Relaxed structures: amorphous SiO2/HfO2 with an oxide layer of 50% W and 50% Yb

Each slab has the added oxide between SiO2 below and HfO2 above. Learned potentials melted, quenched and relaxed it. DFT then relaxed only its middle, for up to 12 steps.

A slab (Hf24O114Si24W4Yb4), relaxed in r2SCAN:
170
Lattice="10.5 0 0 0 10.5 0 0 0 30" pbc="T T F"
O 5.556 5.339 5.393
O 2.915 6.08 5.42
O 3.831 10.454 5.432
O 4.749 7.971 5.513
O 6.627 9.704 5.536
O 1.243 9.675 5.667
O 7.293 3.114 5.945
Si 4.431 6.442 5.898
O 9.223 9.119 5.935
Si 5.069 9.499 5.972
O 1.045 4.351 6.054
O 0.517 7.113 6.052
Si 2.395 0.167 6.23
O 1.891 1.73 6.285
Si 1.555 5.878 6.309
O 9.864 2.401 6.356
Si 6.113 4.17 6.391
Si 0.204 8.68 6.444
Si 7.862 9.688 6.613
Si 0.844 2.901 6.79
Si 8.362 2.306 6.922
O 4.822 3.277 6.864
O 8.015 0.734 7.101
O 4.457 6.346 7.512
O 5.171 9.845 7.571
O 6.718 4.893 7.73
O 2.683 10.059 7.717
O 7.599 8.615 7.828
O 1.917 5.953 7.89
O 0.293 8.938 8.05
Si 4.509 2.993 8.443
O 8.348 3.036 8.393
O 0.941 3.118 8.403
O 3.85 1.557 8.642
Si 3.371 5.82 8.575
Si 4.021 10.445 8.553
Si 7.117 3.914 8.974
O 3.652 4.265 8.993
O 5.891 2.917 9.284
O 0.682 0.666 9.454
Si 7.752 8.838 9.454
Si 0.256 9.596 9.524
Si 0.708 2.261 9.787
O 3.551 6.666 9.913
O 9.198 9.386 9.934
O 6.728 9.974 9.992
O 4.16 9.882 10.056
O 7.417 7.43 10.171
O 7.367 4.812 10.293
O 9.795 2.647 10.511
O 1.213 8.795 10.568
O 1.942 2.718 10.757
Si 5.473 10.119 10.988
Si 7.084 6.184 11.131
Si 3.894 6.33 11.451
O 5.386 1.063 11.722
O 5.532 6.304 11.666
O 0.937 4.816 11.886
O 3.497 4.804 11.898
Si 9.301 2.242 12.021
Si 2.198 3.744 11.989
Si 1.474 8.211 12.066
O 2.907 7.399 12.21
O 5.617 9.032 12.183
O 10.314 0.98 12.267
O 7.775 1.759 12.263
O 8.212 6.114 12.341
O 0.236 7.166 12.393
O 9.348 3.716 12.762
W 9.963 5.491 12.81
Si 6.329 1.548 12.97
O 1.345 9.42 13.146
O 2.442 3.051 13.384
Si 5.47 9.332 13.777
O 5.753 2.697 13.901
W 0.026 0.107 13.984
O 6.265 0.262 14.073
O 9.251 9.496 14.214
O 3.983 9.301 14.262
Yb 4.056 3.995 14.43
O 9.733 1.747 14.505
O 10.363 5.471 14.521
O 6.353 8.215 14.628
O 5.683 5.467 15.055
O 1.067 0.257 15.537
O 1.529 7.411 15.596
O 2.693 5.11 15.659
W 5.889 6.985 15.92
Yb 2.639 9.257 15.865
Yb 5.571 1.433 16.171
O 4.263 2.968 16.21
W 1.015 5.831 16.282
Hf 10.1 2.137 16.411
O 4.28 7.42 16.59
O 4.109 0.051 16.682
O 0.829 3.824 16.714
O 8.923 0.546 16.889
O 9.941 6.498 16.964
O 8.645 3.24 17.051
O 7.195 6.913 17.116
Yb 2.97 3.817 17.675
O 1.85 5.931 18.028
O 2.485 8.929 18.231
O 5.521 1.444 18.305
O 0 1.821 18.515
O 2.732 1.787 18.491
O 4.535 5.39 18.499
O 10.301 8.81 18.492
Hf 9.18 0.047 18.727
Hf 3.855 0.114 18.703
Hf 3.582 7.202 18.736
Hf 8.975 7.202 18.684
O 4.963 8.741 18.687
Hf 8.97 3.373 18.982
O 9.654 5.28 19.057
O 7.833 9.101 19.06
O 7.125 3.852 19.475
O 8.082 1.516 19.648
O 2.106 3.841 19.785
O 7.267 6.758 19.813
Hf 1.366 1.89 20.034
Hf 5.841 5.261 20.03
Hf 1.141 8.898 20.03
Hf 6.204 1.977 20.06
Hf 0.912 5.397 20.075
Hf 6.261 8.596 20.115
O 2.2 7.099 20.208
O 2.389 0.039 20.253
O 10.341 0.05 20.516
O 5.244 0.091 20.493
O 10.156 7.233 20.501
O 10.287 3.444 20.608
O 4.936 3.509 20.614
O 4.841 7.06 20.55
O 0.928 1.817 22.187
O 6.178 1.817 22.185
O 0.929 5.317 22.189
O 6.179 5.319 22.187
O 0.932 8.812 22.192
O 6.18 8.815 22.188
O 3.651 1.825 22.381
O 8.901 1.816 22.379
O 3.65 5.328 22.383
O 8.902 5.32 22.383
O 3.651 8.823 22.382
O 8.903 8.817 22.382
Hf 4.766 0.073 22.668
Hf 10.017 0.068 22.67
Hf 4.766 3.576 22.669
Hf 10.016 3.568 22.669
Hf 4.769 7.074 22.671
Hf 10.02 7.069 22.674
Hf 2.181 1.823 23.771
Hf 7.429 1.816 23.769
Hf 2.181 5.324 23.775
Hf 7.431 5.318 23.772
Hf 2.184 8.821 23.776
Hf 7.432 8.817 23.772
O 0.885 0.073 24.144
O 6.134 0.071 24.143
O 0.885 3.574 24.145
O 6.135 3.572 24.143
O 6.139 7.069 24.145
O 3.327 0.075 24.193
O 8.576 0.067 24.194
O 3.327 3.575 24.195
O 8.576 3.566 24.193
O 0.89 7.068 24.15
O 3.333 7.076 24.202
O 8.581 7.069 24.2

A slab (Hf24O114Si24W4Yb4), relaxed in r2SCAN:
170
Lattice="10.5 0 0 0 10.5 0 0 0 30" pbc="T T F"
O 7.792 6.409 5.358
O 9.318 0.576 5.472
O 4.4 3.028 5.548
O 6.5 4.325 5.511
O 5.131 6.697 5.466
O 0.735 9.336 5.496
O 9.634 3.344 5.642
O 1.735 3.892 5.733
O 7.236 1.981 5.797
O 10.344 5.91 5.849
O 2.828 7.731 5.755
Si 6.416 5.857 5.933
Si 8.843 1.992 6.132
Si 5.953 2.95 6.113
O 9.013 8.357 6.112
Si 9.833 9.723 6.208
Si 0.259 4.372 6.253
Si 9.035 6.769 6.314
Si 2.049 9.017 6.353
Si 3.193 3.701 6.462
O 2.794 10.474 6.461
Si 3.943 6.858 6.569
O 3.531 5.275 6.942
O 3.059 2.506 7.584
O 6.294 5.914 7.562
O 9.304 1.963 7.701
O 5.747 2.725 7.702
Si 2.815 0.906 7.813
O 4.352 7.884 7.805
O 1.593 8.544 7.836
O 9.842 10.011 7.808
O 0.318 4.396 7.88
O 8.743 6.346 7.886
Si 10.226 0.905 8.535
O 1.346 0.961 8.504
O 3.918 0.04 8.699
Si 7.461 5.685 8.664
O 7.516 4.09 8.981
Si 4.287 8.949 9.041
Si 6.318 3.008 9.175
Si 0.447 4.917 9.425
O 1.3 6.359 9.433
Si 1.633 7.987 9.388
O 6.917 1.736 9.902
O 5.659 8.959 9.901
O 9.77 1.189 10.049
O 3.139 8.247 9.95
O 5.141 3.693 10.071
O 7.313 6.405 10.126
O 9.626 5.359 10.233
O 0.812 3.531 10.289
O 0.773 9.025 10.325
Si 0.104 2.242 11.062
Si 8.585 6.16 11.132
O 1.269 1.147 11.532
Si 5.902 9.283 11.479
Si 4.8 3.832 11.648
Yb 7.62 1.428 11.718
O 9.169 7.552 11.662
Si 1.002 9.972 11.673
O 5.34 0.235 11.842
O 7.538 9.6 11.782
O 4.46 5.425 11.899
O 9.406 2.524 12.088
O 3.785 2.788 12.233
O 5.448 7.964 12.333
O 6.316 3.515 12.446
O 10.035 9.909 12.415
O 8.218 5.316 12.451
Si 8.822 8.85 12.548
O 2.288 9.587 12.516
Yb 3.494 0.799 12.861
Si 4.873 6.585 12.96
Si 7.068 4.676 13.356
O 6.045 5.847 13.832
O 3.628 6.936 13.965
O 8.474 8.581 14.076
O 4.997 10.468 14.353
O 7.657 3.998 14.709
O 2.506 1.284 14.75
O 0.654 7.149 14.918
W 2.355 6.691 15.336
O 2.333 5.035 15.793
Yb 9.34 7.874 15.777
W 5.629 0.217 15.99
O 7.319 1.006 16.026
O 0.014 1.12 16.018
O 8.213 6.161 16.289
W 1.788 1.152 16.368
W 7.748 4.447 16.551
O 4.414 1.191 16.759
O 2.675 7.625 16.802
O 5.733 9.182 16.904
O 9.101 3.325 16.988
O 6.074 3.966 16.976
O 9.56 9.408 17.199
O 2.086 10.093 17.181
Hf 8.887 0.868 17.317
O 2.057 2.575 17.442
O 7.782 4.863 18.608
O 10.21 1.639 18.713
O 4.134 4.79 18.833
O 0.532 7.36 18.796
Hf 2.393 8.552 18.762
O 7.881 10.275 18.752
O 7.586 2.303 18.852
O 4.158 7.478 18.888
O 4.293 2.341 19.041
O 0.682 4.411 18.995
O 7.768 7.653 18.974
Hf 5.87 3.63 19.104
Yb 5.86 8.806 19.087
Hf 2.584 3.582 19.168
Hf 9.36 3.583 19.207
Hf 9.47 8.825 19.29
O 3.68 9.967 19.42
O 0.919 9.762 19.593
Hf 7.617 0.98 20.436
Hf 0.673 6.099 20.399
Hf 4.16 6.211 20.395
Hf 7.665 6.271 20.406
Hf 0.427 0.923 20.474
Hf 4.281 0.985 20.462
O 5.991 5.062 20.495
O 5.968 10.367 20.546
O 9.34 5.064 20.605
O 2.274 2.062 20.681
O 2.438 5 20.676
O 2.356 7.548 20.763
O 9.275 10.273 20.789
O 5.964 2.382 20.895
O 9.364 2.386 20.915
O 5.899 7.527 20.9
O 9.453 7.543 20.914
O 0.636 1.159 22.539
O 4.133 1.16 22.539
O 7.634 1.161 22.541
O 0.635 6.41 22.531
O 4.136 6.411 22.531
O 7.637 6.411 22.533
O 0.636 3.686 22.729
O 4.132 3.686 22.726
O 7.634 3.687 22.729
O 0.635 8.938 22.729
O 4.14 8.939 22.728
O 7.639 8.94 22.725
Hf 2.384 2.568 23.021
Hf 5.883 2.571 23.018
Hf 9.384 2.571 23.02
Hf 2.388 7.823 23.012
Hf 5.889 7.823 23.012
Hf 9.386 7.822 23.014
Hf 0.637 5.158 24.116
Hf 4.135 5.159 24.114
Hf 7.635 5.159 24.116
Hf 0.636 10.406 24.123
Hf 4.138 10.406 24.122
Hf 7.637 10.407 24.122
O 2.383 1.199 24.497
O 5.881 1.203 24.495
O 9.387 1.201 24.495
O 2.386 4.009 24.546
O 5.883 4.013 24.54
O 9.384 4.011 24.544
O 2.384 6.451 24.484
O 5.886 6.454 24.486
O 9.388 6.452 24.488
O 2.388 9.257 24.542
O 5.89 9.259 24.544
O 9.384 9.258 24.547

A slab (Hf24O114Si24W4Yb4), relaxed in r2SCAN:
170
Lattice="10.5 0 0 0 10.5 0 0 0 30" pbc="T T F"
O 3.676 7.601 5.34
O 3.082 10.198 5.473
O 2.122 2.226 5.636
O 2.661 4.949 5.63
O 5.307 5.463 5.555
O 0.123 4.007 5.831
O 5.762 9.239 5.846
Si 3.829 6.07 5.937
Si 4.127 9.036 6.019
O 0.396 0.261 6.064
O 7.866 4.524 6.088
O 7.292 7.121 6.08
O 8.358 9.813 6.143
Si 1.979 0.696 6.212
O 8.884 2.026 6.189
Si 1.704 3.715 6.193
Si 6.698 5.622 6.436
Si 9.169 3.607 6.513
Si 7.172 8.71 6.512
Si 9.377 0.523 6.642
O 3.804 6.419 7.519
O 4.008 9.13 7.635
O 2.336 0.606 7.807
O 1.901 3.538 7.795
O 6.119 5.39 7.987
O 9.402 3.874 8.099
O 7.287 8.563 8.146
O 9.405 0.626 8.269
O 8.967 6.445 8.382
Si 3.455 10.267 8.631
Si 4.685 5.792 8.711
Si 9.754 5.168 9.004
O 0.86 5.498 9.056
Si 8.414 7.812 9.057
O 4.608 0.813 9.153
Si 2.062 4.377 9.181
O 3.649 4.722 9.31
O 9.595 8.815 9.517
Si 9.596 10.45 9.685
O 5.035 6.913 9.846
O 2.87 9.393 9.868
O 0.465 0.586 10.236
O 7.598 7.253 10.351
O 8.268 0.352 10.505
O 9.34 4.923 10.546
O 1.854 3.664 10.651
Si 4.508 1.206 10.793
Si 6.254 6.526 10.831
O 6.164 4.922 10.942
O 4.808 2.765 10.996
O 2.922 1.107 11.359
Si 2.699 8.786 11.382
O 5.786 0.438 11.539
O 2.468 7.198 11.525
Si 1.331 0.647 11.611
Si 7.364 0.135 11.817
Si 5.216 4.005 11.928
Si 2.13 4.304 12.135
Si 9.67 5.097 12.128
O 1.451 9.613 12.089
O 3.75 4.911 12.207
O 0.791 5.23 12.412
O 6.15 7.031 12.4
O 3.992 8.961 12.351
O 7.738 9.136 12.36
O 0.281 1.454 12.609
O 8.817 6.42 12.634
O 9.238 3.663 12.811
O 7.96 1.297 12.851
Si 7.66 7.586 12.956
Yb 3.801 7.104 13.128
Si 9.412 2.092 13.229
O 6.008 3.651 13.244
O 2.241 3.289 13.38
O 7.564 7.754 14.511
O 2.222 7.5 14.687
O 9.237 1.95 14.834
Yb 6.751 2.43 14.825
O 4.458 2.502 14.916
W 2.813 3.042 15.245
O 1.657 1.664 15.361
O 2.451 4.953 15.432
O 6.634 0.254 15.583
O 7.668 4.338 15.606
O 10.412 5.469 15.81
Yb 7.962 9.055 16.021
W 1.589 6.583 16.074
O 4.019 0.159 16.296
Yb 10.444 1.388 16.531
W 8.836 5.059 16.704
O 8.297 6.755 16.911
O 0.362 7.672 16.886
O 9.716 9.952 16.944
W 5.478 0.315 17.148
O 6.425 2.146 17.058
O 3.017 3.112 17.076
O 9.845 3.397 17.249
O 2.756 6.935 17.424
O 6.348 9.069 17.362
O 1.049 1.759 18.648
O 8.11 4.656 18.581
Hf 10.126 8.676 18.624
O 4.796 1.624 18.657
O 1.479 9.614 18.768
O 4.593 9.723 18.804
O 4.823 4.214 18.949
O 8.395 2.081 19.039
Hf 6.495 2.923 18.989
Hf 3.068 3.088 19.038
O 1.393 4.324 18.984
O 4.938 7.214 18.985
O 8.224 9.752 18.985
Hf 3.043 8.196 19.135
Hf 10.155 3.109 19.247
Hf 6.698 8.3 19.322
O 8.62 7.332 19.429
O 0.909 7.255 19.485
Hf 1.288 0.416 20.331
Hf 4.701 0.426 20.41
Hf 8.369 0.581 20.428
Hf 4.854 5.692 20.36
Hf 8.166 5.654 20.409
O 6.466 1.546 20.497
O 3 1.602 20.459
Hf 1.453 5.658 20.454
O 3.128 6.802 20.588
O 10.116 9.627 20.716
O 10.15 1.689 20.758
O 6.638 4.267 20.777
O 10.006 4.618 20.77
O 6.557 6.789 20.752
O 3.106 4.319 20.856
O 3.044 9.535 20.854
O 6.424 9.538 20.864
O 1.302 0.228 22.5
O 4.802 0.231 22.494
O 8.293 0.23 22.496
O 1.304 5.48 22.504
O 4.806 5.482 22.506
O 8.295 5.481 22.508
O 1.306 2.951 22.693
O 4.803 2.954 22.698
O 8.301 2.954 22.696
O 1.305 8.201 22.695
O 4.807 8.2 22.698
O 8.304 8.2 22.695
Hf 3.055 4.067 22.986
Hf 6.552 4.071 22.989
Hf 10.054 4.067 22.985
Hf 3.057 9.315 22.979
Hf 6.554 9.317 22.98
Hf 10.053 9.316 22.981
Hf 1.304 1.478 24.083
Hf 4.802 1.476 24.082
Hf 8.3 1.48 24.082
Hf 1.305 6.73 24.087
Hf 4.806 6.73 24.092
Hf 8.303 6.731 24.091
O 3.056 0.181 24.452
O 6.549 0.184 24.454
O 10.046 0.183 24.452
O 3.051 2.623 24.512
O 6.552 2.626 24.512
O 10.055 2.624 24.505
O 3.054 5.433 24.461
O 6.551 5.434 24.47
O 10.055 5.434 24.459
O 3.055 7.875 24.51
O 6.557 7.878 24.514
O 10.055 7.876 24.51

A slab (Hf24O114Si24W4Yb4), relaxed in r2SCAN:
170
Lattice="10.5 0 0 0 10.5 0 0 0 30" pbc="T T F"
O 2.317 4.683 5.272
O 10.159 4.002 5.435
O 4.77 3.497 5.466
O 4.715 6.122 5.543
O 7.372 3.883 5.825
Si 3.841 4.795 5.865
O 1.594 2.268 6.046
Si 1.159 3.825 6.061
O 6.919 7.622 6.077
O 6.469 1.469 6.298
Si 6.066 3.047 6.349
O 2.811 0.039 6.419
Si 8.874 3.632 6.386
O 8.157 9.908 6.419
Si 5.41 7.195 6.553
O 4.389 8.449 6.621
O 8.982 2.022 6.68
O 9.612 7.793 6.833
Si 7.846 0.887 6.976
Si 8.081 8.376 6.96
Si 2.26 1.358 7.195
Si 3.17 9.232 7.312
O 3.602 4.779 7.464
O 1.856 8.238 7.478
O 1.033 4.197 7.648
O 8.996 4.578 7.709
O 5.712 3.369 7.921
O 3.384 2.216 8.007
Si 0.318 7.854 7.954
O 5.585 6.609 8.068
O 1.217 0.791 8.298
Si 4.162 3.597 8.406
O 7.567 8.204 8.52
O 7.768 0.681 8.561
Si 10.361 4.846 8.562
O 0.245 6.421 8.728
O 3.718 9.927 8.688
O 10.392 9.069 8.93
Si 6.672 7.067 9.203
Si 0.619 10.389 9.471
O 3.74 3.949 9.902
O 10.487 3.987 9.919
O 7.625 5.941 9.877
Si 7.483 1.389 10.018
O 8.18 2.85 10.161
Si 3.319 9.808 10.297
O 10.189 0.767 10.41
O 5.924 1.61 10.353
O 5.946 7.793 10.437
O 1.739 9.894 10.478
Si 9.384 3.554 11.018
O 3.579 8.377 10.969
O 3.846 0.55 11.2
O 7.955 0.505 11.356
Si 3.824 4.399 11.438
O 4.305 5.925 11.397
Si 7.992 6.055 11.493
Si 4.785 7.468 11.525
Si 4.994 1.567 11.68
O 9.132 4.93 11.798
Si 9.49 0.866 11.855
O 8.425 7.528 11.948
O 4.579 3.093 12.092
O 9.734 2.455 12.181
O 6.75 5.502 12.343
O 2.447 4.511 12.396
O 5.312 8.007 12.935
O 5.613 0.976 13.08
O 9.819 0.028 13.179
Yb 7.252 8.626 13.199
O 4.477 5.087 13.924
W 2.706 5.014 14.207
Yb 6.526 5.11 14.296
O 6.853 2.923 14.586
O 0.982 4.248 14.733
O 2.39 6.685 14.687
O 7.382 7.091 14.693
O 7.325 10.447 14.671
W 6.089 1.376 14.92
Yb 9.354 0.438 15.132
O 4.311 1.72 15.331
O 9.472 2.528 15.686
O 3.294 4.478 15.978
O 9.31 8.65 16.112
O 9.28 5.278 16.19
W 10.468 3.921 16.281
O 6.578 5.31 16.523
O 1.485 2.493 16.583
Hf 7.882 6.962 16.559
O 6.473 1.252 16.758
O 0.215 0.213 16.87
Hf 3.473 2.65 16.912
Yb 2.828 6.515 16.91
Si 10.435 9.132 17.149
O 1.2 5.234 17.211
O 1.283 8.228 17.339
O 6.532 8.216 17.305
O 3.095 1.087 18.131
O 4.519 6.007 18.194
O 4.987 3.093 18.265
O 10.293 3.389 18.276
Hf 1.117 1.506 18.376
Hf 6.264 4.857 18.44
O 7.808 6.224 18.579
O 4.941 10.032 18.597
Si 6.119 8.904 18.688
O 9.866 9.094 18.688
Hf 6.366 1.421 18.828
O 7.496 3.112 18.756
O 2.402 3.351 18.796
O 7.327 10.043 18.995
O 2.361 6.753 19.069
Hf 1.141 4.921 19.224
O 10.486 6.715 19.155
O 1.65 10.042 19.171
W 1.152 8.258 19.496
O 10.104 1.283 19.783
O 5.523 7.928 19.857
Hf 3.536 10.465 20.036
Hf 8.972 3.081 20.158
Hf 3.846 3.192 20.247
Hf 4.118 6.536 20.189
O 4.995 1.471 20.303
O 5.14 4.803 20.311
Hf 8.837 6.455 20.303
Hf 8.937 10.089 20.294
O 10.194 4.67 20.529
O 2.794 8.467 20.646
O 7.765 1.364 20.686
O 2.47 1.535 20.713
O 2.586 4.904 20.745
O 7.747 4.811 20.753
O 8.026 8.294 20.758
O 0.147 8.543 20.94
O 3.75 3.137 22.364
O 9.001 3.134 22.367
O 3.745 6.644 22.362
O 8.997 6.633 22.366
O 3.752 10.135 22.36
O 9.003 10.128 22.368
O 1.224 3.137 22.556
O 6.477 3.135 22.561
O 1.221 6.638 22.555
O 6.472 6.635 22.558
O 1.226 10.136 22.555
O 6.477 10.135 22.56
Hf 2.342 1.386 22.845
Hf 2.339 4.889 22.846
Hf 2.341 8.387 22.844
Hf 7.592 1.385 22.853
Hf 7.589 4.887 22.852
Hf 7.59 8.385 22.851
Hf 5.005 3.135 23.948
Hf 10.257 3.134 23.948
Hf 5.002 6.637 23.946
Hf 10.255 6.635 23.948
Hf 5.005 10.134 23.945
Hf 10.26 10.132 23.947
O 3.713 1.388 24.317
O 8.966 1.387 24.323
O 3.71 4.891 24.317
O 8.963 4.887 24.322
O 3.712 8.392 24.317
O 8.963 8.384 24.324
O 0.906 1.384 24.368
O 6.154 1.385 24.374
O 0.904 4.886 24.371
O 6.15 4.886 24.374
O 0.905 8.386 24.371
O 6.153 8.383 24.373

A slab (Hf24O114Si24W4Yb4), relaxed in r2SCAN:
170
Lattice="10.5 0 0 0 10.5 0 0 0 30" pbc="T T F"
O 1.498 8.148 5.235
O 9.318 9.075 5.337
O 4.139 8.991 5.364
O 6.758 9.815 5.604
O 3.448 6.298 5.654
Si 2.994 7.885 5.838
Si 0.307 8.926 6.026
O 0.81 10.486 6.129
Si 5.265 9.789 6.29
Si 8.231 9.89 6.263
O 5.073 0.924 6.465
O 8.931 0.849 6.654
O 4.364 3.748 6.695
O 0.397 2.699 6.907
Si 3.603 5.219 6.915
Si 0.012 1.104 7.017
Si 4.455 2.186 7.302
O 2.082 4.79 7.346
O 2.825 8.132 7.445
O 10.45 8.149 7.444
O 2.952 1.601 7.5
O 5.263 8.869 7.668
O 8.076 9.159 7.696
Si 1.056 3.74 8.015
O 4.382 6.175 8.023
O 8.307 6.559 8.115
Si 4.171 7.804 8.304
Si 9.045 8.014 8.274
O 0.596 0.721 8.515
O 5.297 2.321 8.701
Si 2.056 1.378 8.833
O 6.665 4.502 8.816
O 10.365 4.466 8.822
O 1.8 2.934 9.239
Si 7.609 5.737 9.305
Si 5.945 3.374 9.714
O 9.326 8.212 9.842
O 4.03 8.129 9.861
O 5.69 0.009 10.128
O 2.698 0.59 10.071
O 6.624 6.755 10.127
O 8.492 0.032 10.251
O 8.706 5.311 10.427
Si 10.228 4.737 10.451
O 7.064 2.547 10.573
O 4.844 3.966 10.744
O 1.047 5.63 10.784
W 6.905 0.732 11.094
Si 8.837 9.12 11.118
Si 4.025 8.255 11.46
Si 2.906 0.652 11.674
O 10.117 3.647 11.693
Si 6.815 7.023 11.705
O 2.986 7.15 11.985
O 8.317 7.604 12.009
O 10.217 9.361 12.02
O 3.639 9.736 12.049
O 3.615 2.033 12.088
O 5.565 8.056 12.081
Si 4.117 3.572 12.159
Si 1.94 5.893 12.152
O 7.694 9.788 12.237
O 2.879 4.576 12.41
O 1.522 0.689 12.521
O 6.664 5.719 12.598
O 6.012 0.915 12.674
O 9.48 1.385 12.815
Si 0.067 0.185 12.943
Si 9.458 3.022 13.047
O 7.936 3.535 13.328
O 5.24 3.684 13.343
O 0.844 6.252 13.251
Si 6.632 4.462 13.611
Yb 9.983 7.718 13.741
Yb 6.421 9.688 13.901
O 10.284 3.24 14.427
O 0.034 9.918 14.383
O 8.083 8.572 14.8
O 5.714 7.863 14.889
O 6.624 5.181 15.089
O 8.994 6.306 15.108
O 3.408 6.54 15.187
O 6.961 0.95 15.304
W 7.178 6.994 15.501
O 0.975 7.776 15.526
Si 0.001 2.893 16.015
O 0.481 1.364 16.24
W 2.705 7.477 16.439
Hf 0.181 9.889 16.388
O 1.009 4.039 16.609
Yb 10.417 6.147 16.661
O 9.09 3.158 16.866
W 7.051 0.594 17.024
O 1.984 9.358 17.123
O 5.705 9.91 17.081
O 7.16 7.168 17.24
O 8.756 10.475 17.201
O 4.152 7.968 17.472
O 9.863 8.216 17.464
O 1.94 6.323 17.622
O 6.625 2.03 18.122
Yb 2.016 4.018 18.564
O 10.126 5.328 18.674
O 3.659 2.568 18.823
Hf 8.993 3.591 18.788
O 4.034 5.064 18.805
O 0.231 10.453 18.883
O 7.159 4.617 18.958
Hf 5.15 8.97 18.977
O 3.694 10.387 18.984
O 0.299 2.811 19.09
Hf 9.154 9.028 19.126
O 7.171 9.863 19.069
Hf 5.368 3.559 19.15
Hf 1.962 9.255 19.189
O 0.495 8.04 19.9
O 3.33 8.014 19.94
O 5.705 7.258 19.976
O 8.652 2.099 20.15
O 8.614 7.343 20.108
Hf 0.241 1.311 20.445
Hf 7.188 6 20.435
Hf 3.843 6.199 20.399
Hf 10.493 6.224 20.432
Hf 7.129 0.808 20.522
Hf 3.613 1.253 20.465
O 5.538 2.172 20.592
O 1.892 5.35 20.598
O 1.968 2.299 20.819
O 5.421 4.841 20.938
O 5.404 10.104 20.919
O 8.962 10.191 20.942
O 1.896 10.314 20.913
O 8.945 4.883 20.954
O 0.177 0.859 22.562
O 3.662 0.852 22.556
O 7.182 0.854 22.561
O 0.179 6.108 22.556
O 3.678 6.104 22.56
O 7.16 6.107 22.561
O 3.671 3.575 22.743
O 7.167 3.581 22.749
O 0.177 8.831 22.749
O 0.172 3.585 22.759
O 3.675 8.828 22.751
O 7.179 8.831 22.759
Hf 1.925 4.699 23.04
Hf 5.417 4.701 23.044
Hf 8.919 4.696 23.042
Hf 1.926 9.949 23.042
Hf 5.425 9.942 23.04
Hf 8.929 9.95 23.048
Hf 0.173 2.113 24.145
Hf 3.669 2.112 24.137
Hf 7.17 2.115 24.14
Hf 0.177 7.365 24.139
Hf 3.674 7.361 24.143
Hf 7.173 7.36 24.145
O 1.921 0.821 24.517
O 5.42 0.821 24.504
O 8.927 0.822 24.519
O 1.927 6.071 24.511
O 5.419 6.069 24.522
O 8.922 6.071 24.508
O 1.927 3.263 24.568
O 5.417 3.261 24.568
O 8.915 3.262 24.567
O 1.924 8.513 24.569
O 5.424 8.511 24.571
O 8.929 8.511 24.571
